Relaxed structures from a DFT study of an O vacancy holding one H in amorphous In-Ga-Zn oxide (In:Ga:Zn = 4:2:3)

They can include metastable forms and reference structures, such as a clean host or a free molecule. Learned potentials proposed many of the starting structures, and made any amorphous part.

A periodic cell (Ga16HIn32O95Zn24, charge +1), relaxed in r2SCAN:
168
Lattice="12.9624 0 0 0 12.9624 0 0 0 12.9624" pbc="T T T"
Ga 0.818 9.081 0.043
In 1.124 5.654 0.265
O 2.361 10.08 0.32
Zn 4.649 4.228 0.451
Zn 2.656 1.708 0.653
Zn 1.56 11.872 0.663
O 9.545 12.303 0.664
Zn 5.009 11.773 0.759
O 12.634 11.999 0.768
Ga 9.599 1.129 1.008
In 6.312 1.703 0.987
O 9.725 5.157 0.973
O 12.889 4.133 1.197
O 7.612 7.583 1.205
O 3.136 12.769 1.164
In 9.753 7.346 1.348
O 4.084 7.358 1.282
O 12.503 9.076 1.329
Zn 5.946 6.661 1.4
In 7.459 9.638 1.355
In 11.007 10.754 1.379
O 11.238 1.717 1.517
O 6.301 3.672 1.465
Zn 3.509 9.188 1.711
O 1.052 1.817 1.751
O 5.248 10.101 1.833
Zn 11.217 4.799 2.03
O 9.56 9.41 2.116
O 5.575 0.111 2.202
O 8.199 1.271 2.237
O 1.204 6.383 2.156
O 3.717 4.296 2.319
In 12.614 0.308 2.55
O 11.216 6.798 2.745
In 3.156 6.303 2.849
Ga 0.378 3.196 2.967
In 0.124 7.939 3.042
Zn 7.335 12.635 3.015
Ga 6.311 4.144 3.221
O 6.048 5.965 3.227
O 2.279 8.744 3.175
O 7.518 10.745 3.218
O 11.211 11.873 3.199
In 3.488 12.792 3.169
O 11.796 4.072 3.731
O 1.353 12.255 3.717
Ga 3.443 3.213 3.792
O 7.904 3.754 4.011
Zn 9.05 9.73 4.039
In 5.649 10.211 4.038
Zn 1.765 10.373 4.008
O 12.878 1.702 4.149
Zn 8.614 1.928 4.057
O 1.722 3.8 4.114
O 3.313 1.437 4.41
O 3.802 11.127 4.377
O 5.185 3.284 4.471
Zn 11.204 5.866 4.466
Ga 6.678 7.086 4.53
O 12.871 9.55 4.486
O 8.272 8.012 4.614
O 5.257 8.246 4.559
O 7.35 0.509 4.831
O 3.002 6.177 4.885
O 12.93 6.702 5.003
In 11.764 11.292 5.105
Zn 11.516 2.612 5.195
In 1.298 0.641 5.484
In 5.691 1.583 5.586
O 9.683 2.255 5.62
In 1.253 5.177 5.592
O 9.717 10.794 5.582
O 9.909 5.601 5.802
In 8.198 4.288 5.949
In 3.642 7.884 5.869
O 6.351 10.902 5.914
Zn 8.013 11.909 5.964
O 6.973 6.121 6.136
H 1.904 8.556 6.189
O 12.362 12.945 6.194
In 0.027 8.332 6.342
Zn 4.091 11.374 6.377
O 12.544 3.778 6.543
In 8.924 7.358 6.546
O 4.792 0.252 6.867
O 2.272 12.083 6.855
O 1.916 1.894 7.037
O 6.914 2.692 6.962
O 10.921 7.925 7.035
O 4.132 9.544 7.094
O 12.467 10.259 7.083
Zn 10.96 4.604 7.271
O 1.88 4.768 7.525
O 4.369 6.721 7.496
Zn 6.346 9.829 7.514
In 8.937 1.871 7.647
O 8.369 9.231 7.562
In 10.368 9.929 7.601
Ga 0.897 3.205 7.813
O 9.166 3.976 7.765
O 7.947 12.874 7.832
Zn 3.209 0.773 7.933
Ga 6.279 6.437 7.931
Zn 11.749 0.063 8.012
In 1.143 10.984 8.173
O 0.291 7.606 8.333
Zn 5.966 12.76 8.411
O 8.187 6.577 8.485
O 10.729 1.582 8.55
O 10.456 11.675 8.604
O 5.762 4.782 8.721
In 3.577 5.18 8.677
O 6.14 8.187 8.665
Ga 6.383 3.053 8.774
Ga 11.478 7.31 8.863
O 10.991 5.52 8.99
In 4.095 8.605 9.003
O 5.687 10.983 9.07
O 5.526 1.519 9.273
Ga 8.841 12.078 9.266
O 0.334 2.673 9.447
Zn 8.951 5.002 9.413
O 0.104 12.339 9.354
O 2.195 9.711 9.496
In 8.223 8.472 9.587
O 10.396 8.727 9.568
O 7.996 2.66 9.676
O 3.106 0.33 9.799
O 3.307 3.511 9.833
O 3.131 6.882 9.988
Zn 11.409 2.279 10.133
In 1.153 7.766 10.24
O 8.241 10.656 10.279
In 1.207 0.963 10.385
Zn 11.956 5.19 10.677
O 9.038 0.09 10.843
O 12.13 7.183 10.752
In 6.177 10.288 11.041
In 4.646 1.019 11.104
Ga 8.083 1.635 11.174
Ga 2.232 3.902 11.198
O 0.8 5.061 11.236
O 4.331 9.088 11.157
In 2.984 10.8 11.215
O 8.527 5.177 11.271
O 7.12 8.356 11.301
O 12.162 0.964 11.444
Ga 11.112 8.77 11.374
O 12.919 9.602 11.415
In 12.324 11.782 11.432
O 11.152 3.648 11.591
O 1.481 12.16 11.67
O 4.716 11.858 11.802
O 6.598 1.019 12.022
O 1.606 2.342 12.029
Zn 7.46 6.63 12.014
In 3.92 7.046 12.048
O 10.615 10.622 11.982
Ga 8.921 11.515 12.013
O 1.694 7.571 12.343
Ga 9.517 4.174 12.425
O 9.92 7.891 12.381
O 3.053 4.995 12.54
O 5.659 5.922 12.549
O 8.931 2.382 12.676
O 7.27 10.974 12.784
O 4.367 2.21 12.893
In 12.56 2.409 12.949

A periodic cell (Ga16HIn32O95Zn24, charge +1), relaxed in HSE06:
168
Lattice="12.9624 0 0 0 12.9624 0 0 0 12.9624" pbc="T T T"
Ga 0.822 9.069 0.043
In 1.12 5.651 0.264
O 2.368 10.063 0.309
Zn 4.633 4.213 0.466
Zn 2.64 1.683 0.641
Zn 1.562 11.848 0.655
O 9.551 12.294 0.653
Zn 4.984 11.77 0.769
O 12.639 11.995 0.767
Ga 9.596 1.119 0.999
In 6.301 1.699 0.994
O 9.721 5.168 0.958
O 12.887 4.133 1.192
O 7.605 7.619 1.238
O 3.125 12.757 1.185
O 4.074 7.342 1.294
In 9.733 7.356 1.343
O 12.522 9.095 1.337
Zn 5.951 6.675 1.412
In 7.462 9.66 1.372
In 11.013 10.757 1.376
O 11.238 1.701 1.495
O 6.273 3.649 1.495
O 1.032 1.819 1.745
Zn 3.512 9.176 1.718
O 5.246 10.102 1.847
Zn 11.226 4.829 2.009
O 1.193 6.402 2.137
O 9.562 9.427 2.109
O 5.564 0.118 2.199
O 8.203 1.263 2.231
O 3.734 4.307 2.358
In 12.611 0.311 2.541
O 11.204 6.813 2.736
In 3.127 6.296 2.847
Ga 0.355 3.192 2.964
In 0.115 7.947 3.036
Zn 7.315 12.643 3.022
Ga 6.259 4.136 3.247
O 6.067 5.961 3.239
O 2.255 8.754 3.159
O 7.504 10.746 3.23
O 11.233 11.867 3.19
In 3.473 12.782 3.181
O 11.774 4.073 3.713
O 1.342 12.242 3.72
Ga 3.406 3.201 3.803
Zn 9.045 9.721 4.037
Zn 1.746 10.364 4.019
O 12.861 1.698 4.141
Zn 8.607 1.933 4.056
O 7.841 3.729 4.053
O 1.696 3.832 4.095
In 5.647 10.205 4.05
O 3.212 1.434 4.365
O 3.814 11.133 4.378
O 5.145 3.237 4.487
Zn 11.21 5.869 4.457
Ga 6.684 7.08 4.542
O 12.85 9.539 4.493
O 8.273 8.007 4.633
O 5.271 8.249 4.587
O 7.355 0.508 4.837
O 2.988 6.203 4.877
O 12.934 6.704 5.007
In 11.761 11.287 5.094
Zn 11.511 2.634 5.188
In 1.284 0.636 5.468
In 5.744 1.598 5.624
O 9.678 2.268 5.626
In 1.258 5.188 5.59
O 9.729 10.788 5.576
O 9.909 5.61 5.798
In 3.654 7.878 5.883
O 6.348 10.901 5.918
In 8.216 4.294 5.956
Zn 8.016 11.905 5.974
O 6.982 6.114 6.143
H 1.913 8.576 6.154
O 12.376 12.911 6.189
In 0.034 8.333 6.339
Zn 4.089 11.374 6.38
O 12.545 3.79 6.543
In 8.932 7.359 6.551
O 4.798 0.275 6.861
O 2.276 12.081 6.871
O 1.898 1.884 7.013
O 6.931 2.704 6.985
O 10.928 7.927 7.035
O 4.122 9.535 7.111
O 12.484 10.246 7.093
Zn 10.965 4.627 7.272
O 1.898 4.753 7.502
O 4.371 6.712 7.495
Zn 6.346 9.832 7.522
O 8.386 9.229 7.558
In 10.382 9.923 7.59
In 8.949 1.883 7.657
Ga 0.902 3.201 7.796
O 9.177 3.98 7.766
O 7.956 12.886 7.834
Zn 3.195 0.773 7.917
Ga 6.283 6.431 7.93
Zn 11.75 0.05 8.009
In 1.144 10.987 8.178
O 0.307 7.613 8.323
Zn 5.972 12.77 8.411
O 8.191 6.589 8.478
O 10.723 1.562 8.56
O 10.444 11.666 8.573
O 5.764 4.784 8.725
In 3.571 5.194 8.675
O 6.139 8.181 8.652
Ga 6.393 3.059 8.794
Ga 11.498 7.322 8.859
O 11.001 5.539 8.99
In 4.107 8.605 9.012
O 5.705 10.988 9.082
O 5.549 1.522 9.3
Ga 8.847 12.077 9.26
O 0.349 2.657 9.428
Zn 8.969 5.024 9.405
O 0.109 12.332 9.362
O 2.205 9.723 9.504
In 8.24 8.482 9.566
O 10.407 8.726 9.565
O 8.003 2.657 9.682
O 3.109 0.384 9.8
O 3.302 3.556 9.838
O 3.129 6.898 9.987
Zn 11.433 2.269 10.13
In 1.163 7.8 10.227
O 8.25 10.652 10.268
In 1.21 0.959 10.388
Zn 11.958 5.205 10.682
O 12.159 7.2 10.731
O 9.019 0.082 10.84
In 6.194 10.272 11.037
In 4.655 1.007 11.11
Ga 8.079 1.631 11.178
Ga 2.227 3.9 11.207
O 4.346 9.079 11.156
In 2.996 10.779 11.23
O 0.788 5.038 11.264
O 8.525 5.164 11.263
O 7.145 8.339 11.265
O 12.184 0.961 11.449
Ga 11.13 8.782 11.365
O 12.933 9.605 11.422
In 12.347 11.786 11.444
O 11.15 3.651 11.585
O 1.501 12.149 11.661
O 4.718 11.847 11.803
O 6.596 1.034 12.037
O 1.598 2.34 12.025
Zn 7.403 6.592 11.951
O 10.636 10.638 11.962
Ga 8.934 11.505 12.002
In 3.898 7.037 12.058
O 1.692 7.564 12.331
Ga 9.518 4.171 12.421
O 9.985 7.896 12.4
O 3.042 4.993 12.554
O 5.636 5.93 12.559
O 8.939 2.378 12.669
O 7.291 10.939 12.766
O 4.358 2.194 12.889
In 12.557 2.413 12.947

A periodic cell (Ga16HIn32O95Zn24, charge -1), relaxed in r2SCAN:
168
Lattice="12.9624 0 0 0 12.9624 0 0 0 12.9624" pbc="T T T"
Ga 0.808 9.091 0.068
In 1.111 5.679 0.296
O 2.353 10.091 0.317
Zn 4.677 4.263 0.453
Zn 2.68 1.749 0.654
Zn 5.072 11.753 0.73
Zn 1.599 11.907 0.666
O 9.538 12.284 0.69
O 12.662 11.98 0.754
Ga 9.613 1.115 1.01
In 6.358 1.74 0.986
O 9.694 5.126 0.965
O 3.194 12.812 1.101
O 12.887 4.151 1.201
O 7.612 7.594 1.169
O 4.058 7.416 1.313
O 12.447 9.038 1.302
Zn 5.923 6.734 1.417
In 9.752 7.333 1.358
In 7.469 9.65 1.407
In 11.026 10.74 1.399
O 11.255 1.693 1.504
O 6.334 3.701 1.487
O 1.051 1.848 1.728
Zn 3.457 9.238 1.778
O 5.238 10.103 1.868
Zn 11.189 4.758 2.027
O 5.639 0.111 2.142
O 9.552 9.402 2.133
O 8.226 1.27 2.25
O 1.221 6.462 2.171
O 3.721 4.303 2.285
In 12.663 0.3 2.547
O 11.195 6.71 2.71
In 3.173 6.293 2.853
Ga 0.392 3.173 2.991
Zn 7.349 12.627 3.033
In 0.046 7.962 3.081
In 3.596 12.88 3.111
Ga 6.391 4.221 3.23
O 6.067 6.03 3.225
O 2.104 8.953 3.159
O 11.334 11.813 3.213
O 7.523 10.739 3.267
O 1.524 12.479 3.584
O 11.786 4.02 3.716
Ga 3.555 3.305 3.826
O 7.984 3.787 3.993
Zn 8.613 1.93 4.071
O 1.772 3.711 4.126
Zn 9.116 9.701 4.084
In 5.653 10.179 4.098
O 12.868 1.676 4.172
Zn 1.932 10.536 4.186
O 3.671 1.51 4.382
O 3.881 11.245 4.389
Zn 11.219 5.837 4.474
O 5.274 3.495 4.555
Ga 6.533 7.137 4.615
O 5.088 8.263 4.641
O 12.06 9.079 4.571
O 8.148 8.063 4.662
O 7.327 0.527 4.831
O 3.1 6.079 4.868
O 12.955 6.552 4.998
In 11.858 11.101 5.108
Zn 11.506 2.598 5.198
H 0.932 10.768 5.377
In 1.235 0.54 5.508
In 5.647 1.626 5.538
O 9.683 2.221 5.63
In 1.336 5.133 5.586
O 9.714 10.822 5.61
O 9.877 5.592 5.78
In 3.278 7.954 5.928
In 8.159 4.295 5.959
O 6.35 10.923 5.952
Zn 8.033 11.908 5.967
O 6.929 6.114 6.15
O 12.327 12.837 6.204
In 0.158 8.238 6.329
Zn 4.13 11.43 6.417
In 8.914 7.357 6.535
O 12.504 3.746 6.557
O 4.822 0.312 6.904
O 1.904 1.897 6.958
O 6.915 2.688 6.962
O 2.323 12.169 6.956
O 10.902 7.838 7.099
O 4.055 9.607 7.13
O 12.481 10.124 7.18
Zn 10.947 4.635 7.263
O 1.884 4.711 7.534
O 4.311 6.757 7.512
Zn 6.327 9.837 7.532
In 8.945 1.865 7.64
O 8.369 9.23 7.578
In 10.39 9.878 7.586
Ga 0.866 3.168 7.785
O 9.162 3.97 7.757
O 7.978 12.87 7.849
Zn 3.203 0.814 7.929
Ga 6.234 6.454 7.924
Zn 11.735 12.955 8.019
In 1.163 10.946 8.135
O 0.283 7.508 8.379
Zn 5.993 12.793 8.416
O 8.155 6.564 8.479
O 10.709 1.511 8.578
O 5.749 4.785 8.71
In 3.559 5.191 8.682
O 6.118 8.204 8.659
O 10.475 11.601 8.658
Ga 6.397 3.067 8.773
Ga 11.459 7.282 8.879
O 10.967 5.484 9.025
In 4.053 8.575 8.981
O 5.73 11.018 9.079
O 5.58 1.534 9.323
Ga 8.858 12.05 9.275
O 0.328 2.643 9.43
Zn 8.935 4.999 9.412
O 0.128 12.314 9.35
O 2.177 9.695 9.524
In 8.219 8.455 9.581
O 10.38 8.698 9.604
O 8.017 2.682 9.69
O 3.124 0.404 9.806
O 3.328 3.536 9.868
O 3.112 6.869 10.024
Zn 11.41 2.25 10.131
In 1.126 7.763 10.262
O 8.248 10.644 10.31
In 1.209 0.952 10.385
Zn 11.949 5.175 10.697
O 12.105 7.161 10.805
O 9.038 0.074 10.857
In 6.178 10.275 11.031
In 4.65 1.031 11.125
Ga 8.077 1.617 11.163
Ga 2.245 3.921 11.224
O 4.332 9.08 11.154
In 2.985 10.778 11.224
O 0.785 5.041 11.271
O 8.505 5.175 11.277
O 7.098 8.341 11.278
Ga 11.093 8.752 11.396
O 12.909 9.589 11.427
In 12.34 11.76 11.425
O 12.175 0.953 11.453
O 11.138 3.62 11.592
O 1.498 12.16 11.663
O 4.725 11.848 11.782
O 6.605 1.003 12.036
O 1.62 2.345 12.026
O 10.616 10.613 12.006
Ga 8.918 11.495 12.03
Zn 7.49 6.657 12.061
In 3.907 7.069 12.064
Ga 9.499 4.155 12.414
O 1.684 7.582 12.359
O 9.87 7.889 12.39
O 3.045 5.022 12.568
O 5.65 5.953 12.583
O 8.913 2.362 12.681
O 7.257 10.957 12.805
O 4.401 2.259 12.897
In 12.577 2.419 12.95

A periodic cell (Ga16HIn32O95Zn24, charge -1), relaxed in HSE06:
168
Lattice="12.9624 0 0 0 12.9624 0 0 0 12.9624" pbc="T T T"
Ga 0.807 9.076 0.065
In 1.111 5.671 0.294
O 2.355 10.073 0.301
Zn 4.662 4.255 0.466
Zn 2.666 1.722 0.64
Zn 5.056 11.746 0.733
Zn 1.604 11.883 0.657
O 9.546 12.277 0.678
O 12.669 11.977 0.758
Ga 9.611 1.107 1.003
In 6.346 1.733 0.99
O 9.708 5.131 0.962
O 3.182 12.799 1.127
O 12.897 4.147 1.201
O 7.61 7.621 1.165
O 4.047 7.41 1.314
O 12.462 9.058 1.309
Zn 5.923 6.754 1.423
In 9.739 7.337 1.358
In 7.475 9.665 1.41
In 11.03 10.741 1.395
O 11.257 1.675 1.49
O 6.304 3.674 1.521
O 1.039 1.844 1.733
Zn 3.459 9.234 1.773
O 5.239 10.1 1.874
Zn 11.215 4.788 2.024
O 5.634 0.108 2.124
O 9.551 9.414 2.129
O 8.229 1.264 2.242
O 1.204 6.481 2.151
O 3.726 4.343 2.303
In 12.664 0.3 2.547
O 11.182 6.729 2.716
In 3.139 6.311 2.844
Ga 0.391 3.158 3.003
Zn 7.328 12.634 3.036
In 0.04 7.973 3.075
O 2.091 8.965 3.139
In 3.593 12.88 3.124
O 6.115 6.044 3.223
O 11.365 11.797 3.206
Ga 6.381 4.232 3.25
O 7.504 10.737 3.264
O 1.532 12.501 3.609
O 11.798 4.027 3.713
Ga 3.57 3.335 3.833
O 7.964 3.779 4.018
Zn 8.6 1.93 4.076
O 1.779 3.705 4.127
Zn 9.088 9.694 4.083
In 5.646 10.176 4.104
O 12.852 1.664 4.175
Zn 1.928 10.534 4.186
O 3.761 1.536 4.319
O 3.885 11.247 4.387
Zn 11.231 5.85 4.484
O 5.268 3.545 4.596
Ga 6.534 7.138 4.629
O 12.116 9.077 4.587
O 8.147 8.057 4.686
O 5.096 8.267 4.657
O 7.309 0.536 4.827
O 3.091 6.098 4.848
O 0.004 6.551 5.019
In 11.843 11.083 5.103
Zn 11.499 2.615 5.195
H 0.921 10.803 5.385
In 1.182 0.494 5.527
In 5.648 1.648 5.538
O 9.68 2.214 5.637
In 1.348 5.137 5.572
O 9.716 10.81 5.6
O 9.87 5.592 5.778
In 3.275 7.959 5.944
O 6.353 10.92 5.944
In 8.158 4.301 5.968
Zn 8.027 11.913 5.973
O 6.928 6.111 6.157
O 12.296 12.803 6.213
In 0.246 8.256 6.322
Zn 4.119 11.428 6.421
In 8.914 7.351 6.545
O 12.494 3.744 6.566
O 4.814 0.326 6.893
O 1.878 1.866 6.928
O 6.915 2.689 6.966
O 2.308 12.146 6.979
O 10.889 7.837 7.099
O 4.088 9.602 7.15
O 12.494 10.103 7.192
Zn 10.942 4.649 7.265
O 1.909 4.677 7.495
O 4.301 6.756 7.516
Zn 6.313 9.838 7.536
In 8.947 1.874 7.642
O 8.374 9.224 7.575
In 10.398 9.861 7.571
Ga 0.868 3.153 7.76
O 9.156 3.97 7.756
O 7.983 12.881 7.846
Zn 3.189 0.807 7.918
Ga 6.229 6.448 7.925
Zn 11.711 12.943 8.035
In 1.144 10.943 8.16
O 0.293 7.514 8.369
Zn 5.995 12.806 8.401
O 8.15 6.567 8.476
O 10.682 1.494 8.602
O 10.448 11.58 8.624
O 5.738 4.781 8.703
In 3.546 5.203 8.675
O 6.113 8.19 8.658
Ga 6.395 3.066 8.773
Ga 11.471 7.291 8.861
O 10.969 5.498 9.024
In 4.062 8.569 8.986
O 5.755 11.03 9.09
O 5.587 1.536 9.336
Ga 8.852 12.044 9.268
O 0.339 2.615 9.404
Zn 8.94 5.013 9.412
O 0.115 12.305 9.368
O 2.185 9.702 9.53
In 8.23 8.46 9.56
O 10.384 8.691 9.602
O 8.007 2.685 9.693
O 3.12 0.455 9.81
O 3.312 3.577 9.866
O 3.103 6.88 10.022
Zn 11.432 2.243 10.133
In 1.129 7.784 10.248
O 8.256 10.639 10.306
In 1.207 0.946 10.392
Zn 11.945 5.192 10.7
O 9.013 0.067 10.849
O 12.127 7.175 10.782
In 6.193 10.263 11.023
In 4.659 1.021 11.125
O 4.344 9.07 11.149
Ga 8.075 1.62 11.162
Ga 2.236 3.918 11.229
O 7.123 8.334 11.25
In 2.996 10.756 11.235
O 0.77 5.019 11.296
O 8.508 5.17 11.283
Ga 11.107 8.759 11.383
O 12.917 9.59 11.431
In 12.358 11.763 11.446
O 12.194 0.952 11.465
O 11.14 3.625 11.591
O 1.516 12.145 11.653
O 4.723 11.838 11.779
O 6.602 1.026 12.044
O 1.609 2.343 12.026
Zn 7.448 6.638 12.031
O 10.634 10.627 11.99
Ga 8.928 11.489 12.019
In 3.887 7.06 12.066
O 1.678 7.572 12.348
Ga 9.505 4.155 12.418
O 9.933 7.893 12.414
O 3.034 5.021 12.57
O 5.628 5.961 12.591
O 8.926 2.359 12.672
O 7.273 10.932 12.79
O 4.39 2.245 12.89
In 12.574 2.423 12.956

A periodic cell (Ga16HIn32O95Zn24, charge +1), relaxed in r2SCAN:
168
Lattice="12.9624 0 0 0 12.9624 0 0 0 12.9624" pbc="T T T"
In 12.555 2.409 0.003
Ga 0.822 9.08 0.056
In 1.116 5.644 0.272
O 2.367 10.08 0.322
Zn 4.654 4.223 0.447
Zn 2.662 1.732 0.667
Zn 1.574 11.878 0.662
O 9.543 12.29 0.672
Zn 5.023 11.758 0.755
O 12.644 11.978 0.776
Ga 9.599 1.117 1.017
In 6.331 1.716 0.994
O 9.74 5.158 0.974
O 3.15 12.781 1.148
O 12.886 4.122 1.215
O 7.62 7.579 1.16
In 9.762 7.343 1.336
O 4.096 7.353 1.274
O 12.499 9.062 1.335
Zn 5.959 6.661 1.397
In 7.463 9.634 1.375
In 11.006 10.735 1.385
O 11.236 1.698 1.532
O 6.309 3.685 1.479
Zn 3.51 9.178 1.702
O 1.044 1.793 1.755
O 5.258 10.076 1.839
Zn 11.221 4.808 2.056
O 9.547 9.4 2.138
O 5.587 0.105 2.179
O 1.202 6.385 2.157
O 8.201 1.256 2.251
O 3.676 4.256 2.28
In 12.616 0.281 2.557
In 3.166 6.276 2.818
O 11.21 6.803 2.755
Ga 0.365 3.157 2.972
Zn 7.315 12.623 3.029
In 0.131 7.938 3.06
Ga 6.34 4.182 3.227
O 6.039 6.001 3.235
O 2.319 8.726 3.188
O 11.229 11.834 3.209
In 3.516 12.822 3.15
O 7.489 10.731 3.257
O 11.809 4.074 3.75
O 1.402 12.272 3.715
Ga 3.465 3.25 3.812
O 7.921 3.752 4.013
Zn 1.825 10.375 4.034
Zn 8.608 1.916 4.067
O 1.708 3.692 4.138
Zn 9.034 9.717 4.061
In 5.628 10.135 4.052
O 12.846 1.662 4.165
O 3.447 1.449 4.431
O 3.841 11.162 4.368
O 5.2 3.385 4.496
Zn 11.22 5.895 4.494
O 12.954 9.556 4.494
Ga 6.579 7.097 4.607
O 8.173 8.047 4.669
O 5.145 8.236 4.713
O 7.313 0.51 4.839
O 3.058 5.985 4.835
O 12.952 6.704 5.001
In 11.779 11.234 5.112
Zn 11.496 2.62 5.191
In 1.302 0.615 5.488
In 5.668 1.647 5.562
O 9.673 2.23 5.633
In 1.23 5.127 5.555
O 9.708 10.792 5.585
O 9.895 5.594 5.792
In 3.337 7.813 5.824
In 8.185 4.29 5.956
O 6.291 10.905 5.957
Zn 8.001 11.924 5.96
O 6.95 6.096 6.153
O 12.411 12.858 6.229
Zn 4.261 11.542 6.297
In 0.381 8.326 6.365
O 12.527 3.758 6.549
In 8.945 7.358 6.549
O 4.829 0.353 6.917
O 2.341 12.045 6.868
O 1.893 1.858 7.046
O 6.907 2.707 6.977
O 10.955 7.891 7.027
O 3.923 9.649 7.118
O 12.527 10.188 7.083
H 2.995 9.909 7.185
Zn 10.955 4.609 7.273
O 1.876 4.738 7.492
O 4.31 6.785 7.501
O 8.425 9.243 7.59
Zn 6.531 9.918 7.589
In 10.445 9.889 7.588
In 8.921 1.881 7.662
Ga 0.887 3.192 7.813
O 9.161 3.985 7.769
O 7.962 12.867 7.838
Ga 6.253 6.466 7.91
Zn 11.721 0.084 8.006
Zn 3.206 0.778 7.956
In 1.093 11.058 8.201
O 0.33 7.562 8.366
O 8.163 6.591 8.486
Zn 5.997 12.824 8.453
O 10.708 1.582 8.572
O 6.123 8.251 8.572
O 10.474 11.651 8.579
O 5.736 4.812 8.708
In 3.552 5.184 8.65
Ga 6.377 3.087 8.789
Ga 11.502 7.301 8.826
O 10.987 5.518 8.994
In 4.103 8.536 9.03
O 5.736 11.025 9.063
O 5.533 1.556 9.321
Ga 8.869 12.054 9.261
Zn 8.952 5.018 9.414
O 0.073 12.385 9.38
O 0.328 2.671 9.453
O 2.213 9.723 9.466
In 8.277 8.458 9.605
O 10.429 8.723 9.566
O 7.993 2.672 9.688
O 3.109 0.334 9.819
O 3.282 3.517 9.813
O 3.128 6.853 10.016
Zn 11.41 2.278 10.146
In 1.149 7.758 10.269
O 8.262 10.637 10.284
In 1.212 0.979 10.409
Zn 11.944 5.194 10.686
O 9.038 0.077 10.839
O 12.123 7.176 10.767
In 6.185 10.278 11.032
In 4.65 1.008 11.132
Ga 8.083 1.625 11.175
Ga 2.229 3.913 11.192
O 0.791 5.062 11.243
O 7.073 8.317 11.235
O 4.333 9.079 11.15
In 2.983 10.792 11.203
O 8.539 5.184 11.276
Ga 11.128 8.761 11.371
O 12.935 9.599 11.42
O 12.162 0.969 11.467
In 12.326 11.789 11.457
O 11.152 3.645 11.6
O 1.483 12.157 11.668
O 4.723 11.839 11.799
O 6.61 1 12.039
O 1.61 2.357 12.042
Zn 7.467 6.632 12.026
O 10.627 10.62 11.988
Ga 8.927 11.505 12.017
In 3.923 7.025 12.057
Ga 9.518 4.168 12.43
O 1.698 7.568 12.361
O 9.892 7.93 12.374
O 3.05 4.994 12.54
O 5.666 5.904 12.554
O 8.928 2.374 12.683
O 7.277 10.945 12.781
O 4.38 2.214 12.901
